Relaxed structures from a DFT study of In on C's site at the coherent twin boundary on (111) in C (Fd-3m)

They can include metastable forms and reference structures, such as a clean host or a free molecule. Learned potentials proposed many of the starting structures, and made any amorphous part.

A guest at one site (C431In, net moment 1 μB), relaxed in r2SCAN:
432
Lattice="7.5515 -4.3599 0 0 8.7197 0 0 0 37.0507" pbc="T T T"
C 6.292 -2.179 1.483
C 0.002 0.001 1.48
C 2.517 0 1.486
C 5.032 0.001 1.48
C 7.55 0.001 1.483
C 1.258 2.18 1.486
C 3.775 2.18 1.486
C 6.294 2.181 1.483
C 2.517 4.358 1.48
C 5.035 4.36 1.483
C 1.258 6.538 1.483
C 3.775 6.538 1.483
C 5.034 -2.907 1.997
C 1.258 -0.727 1.996
C 3.775 -0.727 1.996
C 6.287 -0.724 1.992
C 0 1.453 1.996
C 2.517 1.453 2.001
C 5.034 1.453 1.996
C 1.258 3.633 1.996
C 3.776 3.633 1.996
C 6.298 3.636 1.992
C 0 5.813 1.997
C 2.517 5.807 1.992
C 5.034 -2.907 3.537
C 7.548 -2.904 3.534
C 3.775 -0.73 3.534
C 6.284 -0.722 3.525
C 2.517 1.453 3.544
C 5.037 1.456 3.534
C 1.255 3.634 3.534
C 3.779 3.634 3.534
C 6.301 3.638 3.525
C 0 5.813 3.537
C 2.517 5.803 3.525
C 1.259 7.989 3.534
C 6.295 -3.631 4.049
C 5.03 -1.453 4.049
C 7.534 -1.443 4.03
C 6.29 0.729 4.049
C 5.051 2.916 4.03
C 1.257 5.083 4.049
C 3.777 5.083 4.049
C 2.517 7.246 4.03
C 0.003 7.267 4.049
C 1.256 0.725 4.054
C 3.777 0.725 4.054
C 2.517 2.909 4.054
C 7.521 -1.436 5.55
C 5.064 2.924 5.55
C 2.517 7.231 5.55
C 6.294 -3.627 5.593
C 5.029 -1.455 5.593
C 1.249 0.721 5.596
C 3.785 0.721 5.596
C 6.292 0.732 5.593
C 2.517 2.917 5.596
C 1.254 5.083 5.593
C 3.78 5.083 5.593
C 0.005 7.264 5.593
C 6.279 -2.175 6.106
C 2.517 -0.061 6.074
C 5.036 -0.001 6.115
C 7.54 0.009 6.106
C 1.206 2.21 6.074
C 3.828 2.21 6.074
C 6.306 2.185 6.106
C 2.517 4.362 6.115
C 5.045 4.369 6.106
C 7.55 4.359 6.115
C 1.256 6.525 6.106
C 3.778 6.525 6.106
C 2.517 -0.326 7.538
C 0.976 2.343 7.538
C 4.058 2.343 7.538
C 6.245 -2.171 7.668
C 0.001 0.001 7.662
C 5.032 0.001 7.662
C 7.52 0.037 7.668
C 6.34 2.189 7.668
C 2.517 4.358 7.662
C 5.066 4.397 7.668
C 1.242 6.494 7.668
C 3.792 6.494 7.668
C 5.034 -2.907 8.189
C 7.491 -2.881 8.176
C 3.783 -0.792 8.176
C 6.277 -0.718 8.19
In 2.517 1.453 8.244
C 5.094 1.479 8.176
C 6.308 3.642 8.19
C 1.206 3.672 8.176
C 3.828 3.672 8.176
C 0 5.813 8.189
C 2.517 5.796 8.19
C 1.251 7.928 8.176
C 5.034 -2.907 9.772
C 7.548 -2.897 9.779
C 3.769 -0.734 9.779
C 6.288 -0.724 9.769
C 5.037 1.462 9.779
C 1.249 3.631 9.779
C 3.785 3.631 9.779
C 6.298 3.636 9.769
C 0 5.813 9.772
C 2.517 5.807 9.769
C 1.265 7.986 9.779
C 2.517 1.453 10.132
C 6.29 -2.177 10.294
C 0.002 0.001 10.286
C 5.032 0.001 10.286
C 7.547 0.001 10.294
C 6.295 2.183 10.294
C 2.517 4.358 10.286
C 5.038 4.36 10.294
C 1.26 6.536 10.294
C 3.774 6.536 10.294
C 2.517 -0.022 10.381
C 1.239 2.191 10.381
C 3.794 2.191 10.382
C 6.289 -2.177 11.845
C 0 0 11.84
C 5.033 0 11.84
C 7.546 0.002 11.845
C 6.297 2.183 11.845
C 2.517 4.359 11.84
C 5.039 4.362 11.845
C 1.259 6.535 11.845
C 3.775 6.534 11.845
C 2.517 -0.038 11.893
C 1.225 2.199 11.893
C 3.808 2.199 11.893
C 6.293 -3.631 12.355
C 5.032 -1.454 12.355
C 7.535 -1.444 12.385
C 1.251 0.722 12.377
C 3.783 0.722 12.377
C 6.292 0.729 12.355
C 2.517 2.915 12.377
C 5.05 2.916 12.385
C 1.257 5.085 12.355
C 3.777 5.085 12.355
C 2.517 7.248 12.385
C 0.002 7.266 12.355
C 6.294 -3.632 13.9
C 5.033 -1.453 13.9
C 7.54 -1.447 13.914
C 1.254 0.724 13.909
C 3.779 0.724 13.909
C 6.292 0.728 13.9
C 2.517 2.911 13.909
C 5.045 2.913 13.914
C 1.258 5.085 13.9
C 3.776 5.085 13.9
C 0.001 7.267 13.9
C 2.517 7.254 13.914
C 5.034 -2.907 14.412
C 7.548 -2.905 14.42
C 3.776 -0.73 14.42
C 6.288 -0.724 14.421
C 2.517 1.453 14.417
C 5.037 1.455 14.42
C 1.255 3.635 14.42
C 3.778 3.635 14.42
C 6.298 3.636 14.421
C 0 5.813 14.412
C 2.517 5.807 14.421
C 1.258 7.989 14.42
C 5.034 -2.907 15.953
C 7.55 -2.906 15.957
C 3.776 -0.728 15.957
C 6.289 -0.725 15.957
C 2.517 1.453 15.955
C 5.036 1.454 15.957
C 1.257 3.634 15.957
C 3.777 3.634 15.957
C 6.296 3.635 15.957
C 0 5.813 15.953
C 2.517 5.809 15.957
C 1.258 7.992 15.957
C 6.291 -2.179 16.468
C 0.001 0 16.47
C 2.517 -0.001 16.467
C 5.033 0 16.47
C 7.55 0.001 16.468
C 1.258 2.18 16.467
C 3.776 2.18 16.467
C 6.294 2.181 16.468
C 2.517 4.359 16.47
C 5.035 4.361 16.468
C 1.258 6.538 16.468
C 3.776 6.538 16.468
C 3.776 -2.181 18.006
C 6.292 -2.18 18.006
C 0 0 18.007
C 2.517 0 18.006
C 5.033 0 18.007
C 7.551 0 18.006
C 1.258 2.18 18.006
C 3.776 2.18 18.006
C 6.293 2.18 18.006
C 2.517 4.359 18.007
C 5.035 4.36 18.006
C 1.258 6.539 18.006
C 6.293 -3.633 18.518
C 2.517 -1.454 18.518
C 5.034 -1.453 18.518
C 1.259 0.727 18.518
C 3.775 0.727 18.518
C 6.292 0.727 18.518
C -0.001 2.907 18.518
C 2.517 2.906 18.518
C 5.034 2.907 18.518
C 1.258 5.086 18.518
C 3.776 5.086 18.518
C 0 7.266 18.518
C 6.293 -3.633 20.056
C 2.517 -1.453 20.056
C 5.034 -1.453 20.056
C 1.258 0.727 20.056
C 3.775 0.727 20.056
C 6.293 0.727 20.056
C 0 2.907 20.056
C 2.517 2.906 20.056
C 5.034 2.907 20.056
C 1.258 5.086 20.056
C 3.776 5.086 20.056
C 0 7.266 20.056
C 5.034 -2.907 20.568
C 1.258 -0.727 20.568
C 3.775 -0.727 20.568
C 6.293 -0.727 20.568
C 0 1.453 20.568
C 2.517 1.453 20.568
C 5.034 1.453 20.568
C 1.258 3.633 20.568
C 3.776 3.633 20.568
C 6.293 3.633 20.568
C 0 5.813 20.568
C 2.517 5.813 20.568
C 5.034 -2.907 22.106
C 1.258 -0.727 22.106
C 3.775 -0.727 22.106
C 6.293 -0.727 22.106
C 0 1.453 22.106
C 2.517 1.453 22.106
C 5.034 1.453 22.106
C 1.258 3.633 22.106
C 3.775 3.633 22.106
C 6.293 3.633 22.106
C 0 5.813 22.106
C 2.517 5.813 22.106
C 3.775 -2.18 22.618
C 6.293 -2.18 22.618
C 0 0 22.618
C 2.517 0 22.618
C 5.034 0 22.618
C 1.258 2.18 22.618
C 3.775 2.18 22.618
C 6.293 2.18 22.618
C 0 4.36 22.618
C 2.517 4.36 22.618
C 5.034 4.36 22.618
C 1.258 6.54 22.618
C 3.775 -2.18 24.156
C 6.293 -2.18 24.156
C 0 0 24.156
C 2.517 0 24.156
C 5.034 0 24.156
C 1.258 2.18 24.156
C 3.775 2.18 24.156
C 6.293 2.18 24.156
C 0 4.36 24.156
C 2.517 4.36 24.156
C 5.034 4.36 24.156
C 1.258 6.54 24.156
C 6.293 -3.633 24.668
C 2.517 -1.453 24.668
C 5.034 -1.453 24.668
C 1.258 0.727 24.668
C 3.775 0.727 24.668
C 6.293 0.727 24.668
C 0 2.906 24.668
C 2.517 2.906 24.668
C 5.034 2.906 24.668
C 1.258 5.086 24.668
C 3.775 5.086 24.668
C 0 7.266 24.668
C 6.293 -3.633 26.204
C 2.517 -1.453 26.204
C 5.034 -1.453 26.204
C 1.258 0.727 26.204
C 3.775 0.727 26.204
C 6.293 0.727 26.204
C 0 2.906 26.204
C 2.517 2.906 26.204
C 5.034 2.906 26.204
C 1.258 5.086 26.204
C 3.775 5.086 26.204
C 0 7.266 26.204
C 5.034 -2.907 26.72
C 1.258 -0.727 26.72
C 3.775 -0.727 26.72
C 6.293 -0.727 26.72
C 0 1.453 26.72
C 2.517 1.453 26.72
C 5.034 1.453 26.72
C 1.258 3.633 26.72
C 3.775 3.633 26.72
C 6.293 3.633 26.72
C 0 5.813 26.72
C 2.517 5.813 26.72
C 5.034 -2.907 28.282
C 1.258 -0.727 28.282
C 3.775 -0.727 28.282
C 6.293 -0.727 28.282
C 0 1.453 28.282
C 2.517 1.453 28.282
C 5.034 1.453 28.282
C 1.258 3.633 28.282
C 3.775 3.633 28.282
C 6.293 3.633 28.282
C 0 5.813 28.282
C 2.517 5.813 28.282
C 6.293 -3.633 28.798
C 2.517 -1.453 28.798
C 5.034 -1.453 28.798
C 1.258 0.727 28.798
C 3.775 0.727 28.798
C 6.293 0.727 28.798
C 0 2.906 28.798
C 2.517 2.907 28.798
C 5.034 2.906 28.798
C 1.258 5.086 28.798
C 3.775 5.086 28.798
C 0 7.266 28.798
C 6.293 -3.633 30.334
C 2.517 -1.453 30.334
C 5.034 -1.453 30.334
C 1.258 0.727 30.334
C 3.775 0.727 30.334
C 6.293 0.727 30.334
C 0 2.906 30.334
C 2.517 2.907 30.334
C 5.034 2.906 30.334
C 1.258 5.086 30.334
C 3.775 5.086 30.334
C 0 7.266 30.334
C 3.775 -2.18 30.847
C 6.293 -2.18 30.847
C 0 0 30.847
C 2.517 0 30.847
C 5.034 0 30.847
C 1.258 2.18 30.847
C 3.775 2.18 30.847
C 6.293 2.18 30.847
C 0 4.36 30.847
C 2.517 4.36 30.847
C 5.034 4.36 30.847
C 1.258 6.54 30.847
C 3.775 -2.18 32.384
C 6.293 -2.18 32.384
C 0 0 32.384
C 2.517 0 32.384
C 5.034 0 32.384
C 1.258 2.18 32.384
C 3.775 2.18 32.384
C 6.293 2.18 32.384
C 0 4.36 32.384
C 2.517 4.36 32.384
C 5.034 4.36 32.384
C 1.258 6.54 32.384
C 5.034 -2.907 32.896
C 1.258 -0.727 32.896
C 3.775 -0.727 32.896
C 6.293 -0.727 32.896
C 0 1.453 32.896
C 2.517 1.453 32.896
C 5.034 1.453 32.896
C 1.258 3.633 32.896
C 3.775 3.633 32.896
C 6.293 3.633 32.896
C 0 5.813 32.896
C 2.517 5.813 32.896
C 5.034 -2.907 34.434
C 1.258 -0.727 34.434
C 3.775 -0.727 34.434
C 6.293 -0.727 34.434
C 0 1.453 34.434
C 2.517 1.453 34.433
C 5.034 1.453 34.434
C 1.258 3.633 34.434
C 3.775 3.633 34.434
C 6.293 3.633 34.434
C 0 5.813 34.434
C 2.517 5.813 34.434
C 6.293 -3.633 34.946
C 2.517 -1.453 34.947
C 5.034 -1.453 34.946
C 1.259 0.727 34.946
C 3.775 0.727 34.946
C 6.293 0.727 34.946
C 0 2.906 34.947
C 2.517 2.906 34.946
C 5.034 2.906 34.947
C 1.258 5.086 34.946
C 3.776 5.086 34.946
C 0 7.266 34.946
C 6.293 -3.633 36.484
C 2.517 -1.453 36.485
C 5.034 -1.453 36.484
C 1.259 0.727 36.484
C 3.775 0.727 36.484
C 6.292 0.727 36.484
C 0 2.906 36.485
C 2.517 2.906 36.484
C 5.034 2.906 36.485
C 1.258 5.086 36.484
C 3.776 5.086 36.484
C 0 7.266 36.484
C 3.776 -2.18 36.996
C 6.292 -2.18 36.996
C 0.001 0.001 36.995
C 2.517 0 36.997
C 5.033 0.001 36.995
C 1.259 2.18 36.997
C 3.775 2.18 36.997
C 6.293 2.18 36.996
C -0.001 4.36 36.996
C 2.517 4.358 36.995
C 5.034 4.36 36.996
C 1.258 6.539 36.996

A guest at one site (C431In, net moment 1 μB), relaxed in r2SCAN:
432
Lattice="7.5515 -4.3599 0 0 8.7197 0 0 0 37.0507" pbc="T T T"
C 3.772 -2.177 1.478
C 6.29 -2.178 1.479
C 0 0 1.483
C 2.521 0.001 1.479
C 5.035 0 1.485
C 1.262 2.182 1.479
C 3.78 2.182 1.478
C 6.293 2.176 1.48
C 0 4.355 1.478
C 2.517 4.36 1.485
C 5.031 4.361 1.479
C 1.259 6.536 1.479
C 5.024 -2.901 1.985
C 1.263 -0.729 1.991
C 3.776 -0.726 1.998
C 6.293 -0.727 1.998
C 0 1.458 1.991
C 2.528 1.459 1.985
C 5.035 1.453 1.998
C 1.259 3.633 1.998
C 3.776 3.634 1.998
C 6.289 3.631 1.991
C 0 5.801 1.985
C 2.517 5.813 1.998
C 5.019 -2.898 3.514
C 1.267 -0.731 3.524
C 3.777 -0.725 3.543
C 6.292 -0.727 3.543
C 0 1.463 3.524
C 2.532 1.462 3.514
C 5.035 1.452 3.543
C 1.26 3.633 3.543
C 3.775 3.634 3.543
C 6.285 3.629 3.524
C 0 5.796 3.514
C 2.517 5.812 3.543
C 6.26 -3.614 4.008
C 1.292 0.746 4.008
C 0 7.228 4.008
C 2.521 -1.455 4.056
C 5.033 -1.452 4.054
C 3.778 0.728 4.054
C 6.293 0.724 4.054
C 0 2.91 4.056
C 2.519 2.908 4.054
C 5.031 2.905 4.056
C 1.259 5.084 4.054
C 3.774 5.088 4.054
C 6.277 -3.624 5.522
C 1.275 0.736 5.522
C 0 7.247 5.522
C 2.524 -1.457 5.608
C 5.037 -1.454 5.606
C 3.774 0.724 5.606
C 6.292 0.729 5.607
C 0 2.914 5.608
C 2.515 2.906 5.606
C 5.028 2.903 5.608
C 1.26 5.089 5.606
C 3.778 5.084 5.606
C 0 0 5.769
C 3.785 -2.185 6.128
C 6.299 -2.173 6.119
C 2.52 -0.008 6.119
C 5.034 0 6.123
C 1.253 2.187 6.119
C 3.767 2.175 6.128
C 6.285 2.181 6.119
C 0 4.37 6.128
C 2.517 4.36 6.123
C 5.032 4.352 6.119
C 1.267 6.541 6.119
C 3.79 -2.188 7.682
C 6.281 -2.119 7.699
In 0 0 7.659
C 2.576 -0.02 7.699
C 5.034 0 7.675
C 6.246 2.139 7.699
C 1.271 2.241 7.699
C 3.762 2.172 7.682
C 4.975 4.34 7.699
C 0 4.376 7.682
C 2.517 4.36 7.675
C 1.306 6.499 7.699
C 5.035 -2.907 8.217
C 3.825 -0.731 8.201
C 6.272 -0.682 8.201
C 5.006 1.412 8.201
C 2.517 1.453 8.217
C 3.726 3.629 8.201
C 1.28 3.678 8.201
C 0 5.814 8.217
C 2.546 5.772 8.201
C 1.555 -0.898 8.353
C 0 1.796 8.353
C 5.997 3.462 8.353
C 5.037 -2.908 9.79
C 1.319 -0.762 9.823
C 3.793 -0.728 9.784
C 6.286 -0.711 9.784
C 5.024 1.439 9.784
C 0 1.524 9.823
C 2.515 1.452 9.79
C 1.266 3.649 9.784
C 3.759 3.632 9.784
C 6.232 3.598 9.823
C 0 5.816 9.79
C 2.527 5.799 9.784
C 3.78 -2.182 10.302
C 6.282 -2.161 10.328
C 0 0 10.306
C 2.539 0 10.328
C 5.034 0 10.309
C 1.269 2.199 10.328
C 3.772 2.178 10.302
C 6.282 2.161 10.328
C 0 4.365 10.302
C 2.517 4.36 10.309
C 5.012 4.36 10.328
C 1.27 6.521 10.328
C 3.776 -2.18 11.848
C 0 0 11.842
C 3.776 2.18 11.848
C 0 4.36 11.848
C 6.285 -2.172 11.857
C 2.527 0.003 11.857
C 5.034 0 11.852
C 1.266 2.187 11.857
C 6.29 2.17 11.857
C 2.517 4.36 11.852
C 5.024 4.363 11.857
C 1.261 6.53 11.857
C 6.29 -3.631 12.361
C 2.52 -1.455 12.365
C 5.031 -1.451 12.368
C 1.262 0.729 12.361
C 3.78 0.729 12.368
C 6.293 0.722 12.368
C 0 2.909 12.365
C 2.521 2.909 12.368
C 5.032 2.905 12.365
C 1.259 5.082 12.368
C 3.772 5.088 12.368
C 0 7.263 12.361
C 6.293 -3.633 13.9
C 2.518 -1.454 13.902
C 5.032 -1.452 13.904
C 1.259 0.727 13.9
C 3.778 0.728 13.904
C 6.293 0.724 13.904
C 0 2.908 13.902
C 2.519 2.908 13.904
C 5.034 2.906 13.902
C 1.258 5.084 13.904
C 3.774 5.088 13.904
C 0 7.266 13.9
C 5.034 -2.906 14.415
C 1.259 -0.727 14.413
C 3.775 -0.726 14.417
C 6.293 -0.727 14.417
C 0 1.453 14.413
C 2.518 1.454 14.415
C 5.035 1.453 14.417
C 1.259 3.633 14.417
C 3.776 3.634 14.417
C 6.293 3.633 14.413
C 0 5.812 14.415
C 2.516 5.813 14.417
C 5.034 -2.907 15.952
C 1.258 -0.726 15.951
C 3.775 -0.726 15.953
C 6.293 -0.727 15.953
C 0 1.453 15.951
C 2.517 1.453 15.952
C 5.035 1.454 15.953
C 1.259 3.633 15.953
C 3.776 3.634 15.953
C 6.293 3.633 15.951
C 0 5.813 15.952
C 2.517 5.813 15.953
C 3.776 -2.18 16.465
C 6.293 -2.18 16.465
C 0 0 16.464
C 2.517 0 16.465
C 5.034 0 16.466
C 1.259 2.18 16.465
C 3.776 2.18 16.465
C 6.293 2.18 16.465
C 0 4.36 16.465
C 2.517 4.36 16.466
C 5.035 4.36 16.465
C 1.258 6.54 16.465
C 3.776 -2.18 18.003
C 6.293 -2.18 18.003
C 0 0 18.002
C 2.517 0 18.003
C 5.034 0 18.003
C 1.259 2.18 18.003
C 3.776 2.18 18.003
C 6.293 2.18 18.003
C 0 4.36 18.003
C 2.517 4.36 18.003
C 5.035 4.36 18.003
C 1.258 6.54 18.003
C 6.293 -3.633 18.515
C 2.517 -1.453 18.515
C 5.034 -1.453 18.515
C 1.259 0.727 18.515
C 3.776 0.727 18.515
C 6.293 0.727 18.515
C 0 2.907 18.515
C 2.517 2.907 18.515
C 5.034 2.907 18.515
C 1.259 5.087 18.515
C 3.776 5.087 18.515
C 0 7.267 18.515
C 6.293 -3.633 20.053
C 2.517 -1.453 20.053
C 5.034 -1.453 20.053
C 1.259 0.727 20.053
C 3.776 0.727 20.053
C 6.293 0.727 20.053
C 0 2.907 20.053
C 2.517 2.907 20.053
C 5.034 2.907 20.053
C 1.259 5.087 20.053
C 3.776 5.087 20.053
C 0 7.267 20.053
C 5.034 -2.907 20.565
C 1.259 -0.727 20.565
C 3.776 -0.727 20.565
C 6.293 -0.727 20.565
C 0 1.453 20.565
C 2.517 1.453 20.565
C 5.034 1.453 20.565
C 1.259 3.633 20.565
C 3.776 3.633 20.565
C 6.293 3.633 20.565
C 0 5.813 20.565
C 2.517 5.813 20.565
C 5.034 -2.907 22.102
C 1.259 -0.727 22.103
C 3.776 -0.727 22.102
C 6.293 -0.727 22.102
C 0 1.453 22.103
C 2.517 1.453 22.102
C 5.034 1.453 22.102
C 1.259 3.633 22.102
C 3.776 3.633 22.102
C 6.293 3.633 22.103
C 0 5.813 22.102
C 2.517 5.813 22.102
C 3.776 -2.18 22.615
C 6.293 -2.18 22.615
C 0 0 22.615
C 2.517 0 22.615
C 5.034 0 22.615
C 1.259 2.18 22.615
C 3.776 2.18 22.615
C 6.293 2.18 22.615
C 0 4.36 22.615
C 2.517 4.36 22.615
C 5.034 4.36 22.615
C 1.259 6.54 22.615
C 3.776 -2.18 24.152
C 6.293 -2.18 24.152
C 0 0 24.152
C 2.517 0 24.152
C 5.034 0 24.152
C 1.259 2.18 24.152
C 3.776 2.18 24.152
C 6.293 2.18 24.152
C 0 4.36 24.152
C 2.517 4.36 24.152
C 5.034 4.36 24.152
C 1.259 6.54 24.152
C 6.293 -3.633 24.665
C 2.517 -1.453 24.665
C 5.034 -1.453 24.665
C 1.259 0.727 24.665
C 3.776 0.727 24.665
C 6.293 0.727 24.665
C 0 2.907 24.665
C 2.517 2.907 24.665
C 5.034 2.907 24.665
C 1.259 5.087 24.665
C 3.776 5.087 24.665
C 0 7.266 24.665
C 6.293 -3.633 26.201
C 2.517 -1.453 26.201
C 5.034 -1.453 26.201
C 1.259 0.727 26.201
C 3.776 0.727 26.201
C 6.293 0.727 26.201
C 0 2.907 26.201
C 2.517 2.907 26.201
C 5.034 2.907 26.201
C 1.259 5.087 26.201
C 3.776 5.087 26.201
C 0 7.266 26.201
C 5.034 -2.907 26.717
C 1.259 -0.727 26.717
C 3.776 -0.727 26.717
C 6.293 -0.727 26.717
C 0 1.453 26.717
C 2.517 1.453 26.717
C 5.034 1.453 26.717
C 1.259 3.633 26.717
C 3.776 3.633 26.717
C 6.293 3.633 26.717
C 0 5.813 26.717
C 2.517 5.813 26.717
C 5.035 -2.907 28.279
C 1.259 -0.727 28.279
C 3.776 -0.727 28.279
C 6.293 -0.727 28.279
C 0 1.453 28.279
C 2.517 1.453 28.279
C 5.035 1.453 28.279
C 1.259 3.633 28.279
C 3.776 3.633 28.279
C 6.293 3.633 28.279
C 0 5.813 28.279
C 2.517 5.813 28.279
C 6.293 -3.633 28.795
C 2.517 -1.453 28.795
C 5.035 -1.453 28.795
C 1.259 0.727 28.795
C 3.776 0.727 28.795
C 6.293 0.727 28.795
C 0 2.907 28.795
C 2.517 2.907 28.795
C 5.035 2.907 28.795
C 1.259 5.087 28.795
C 3.776 5.087 28.795
C 0 7.266 28.795
C 6.293 -3.633 30.331
C 2.517 -1.453 30.331
C 5.035 -1.453 30.331
C 1.259 0.727 30.331
C 3.776 0.727 30.331
C 6.293 0.727 30.331
C 0 2.907 30.331
C 2.517 2.907 30.331
C 5.035 2.907 30.331
C 1.259 5.087 30.331
C 3.776 5.087 30.331
C 0 7.266 30.331
C 3.776 -2.18 30.844
C 6.293 -2.18 30.844
C 0 0 30.843
C 2.517 0 30.844
C 5.035 0 30.843
C 1.259 2.18 30.844
C 3.776 2.18 30.844
C 6.293 2.18 30.844
C 0 4.36 30.844
C 2.517 4.36 30.843
C 5.035 4.36 30.844
C 1.259 6.54 30.844
C 3.776 -2.18 32.381
C 6.293 -2.18 32.381
C 0 0 32.381
C 2.517 0 32.381
C 5.035 0 32.381
C 1.259 2.18 32.381
C 3.776 2.18 32.381
C 6.293 2.18 32.381
C 0 4.36 32.381
C 2.517 4.36 32.381
C 5.035 4.36 32.381
C 1.259 6.54 32.381
C 5.035 -2.907 32.894
C 1.259 -0.727 32.893
C 3.776 -0.727 32.893
C 6.293 -0.727 32.893
C 0 1.453 32.893
C 2.517 1.453 32.894
C 5.035 1.453 32.893
C 1.259 3.633 32.893
C 3.776 3.633 32.893
C 6.293 3.633 32.893
C 0 5.813 32.894
C 2.517 5.813 32.893
C 5.034 -2.906 34.432
C 1.259 -0.727 34.431
C 3.776 -0.726 34.431
C 6.293 -0.727 34.431
C 0 1.453 34.431
C 2.518 1.453 34.432
C 5.035 1.453 34.431
C 1.259 3.633 34.431
C 3.776 3.633 34.431
C 6.293 3.633 34.431
C 0 5.813 34.432
C 2.517 5.813 34.431
C 6.293 -3.633 34.944
C 2.517 -1.453 34.943
C 5.034 -1.453 34.943
C 1.259 0.727 34.944
C 3.777 0.727 34.943
C 6.293 0.726 34.943
C 0 2.906 34.943
C 2.518 2.907 34.943
C 5.035 2.907 34.943
C 1.259 5.086 34.943
C 3.775 5.087 34.943
C 0 7.266 34.944
C 6.293 -3.633 36.482
C 2.517 -1.453 36.479
C 5.034 -1.453 36.481
C 1.259 0.727 36.482
C 3.777 0.727 36.481
C 6.293 0.725 36.481
C 0 2.906 36.479
C 2.518 2.907 36.481
C 5.035 2.907 36.479
C 1.259 5.085 36.481
C 3.775 5.087 36.481
C 0 7.266 36.482
C 3.773 -2.178 36.992
C 6.292 -2.179 36.993
C 0 0 36.995
C 2.519 0 36.993
C 5.035 0 36.995
C 1.26 2.181 36.993
C 3.779 2.182 36.992
C 6.293 2.179 36.993
C 0 4.356 36.992
C 2.517 4.36 36.995
C 5.033 4.36 36.993
C 1.259 6.538 36.993
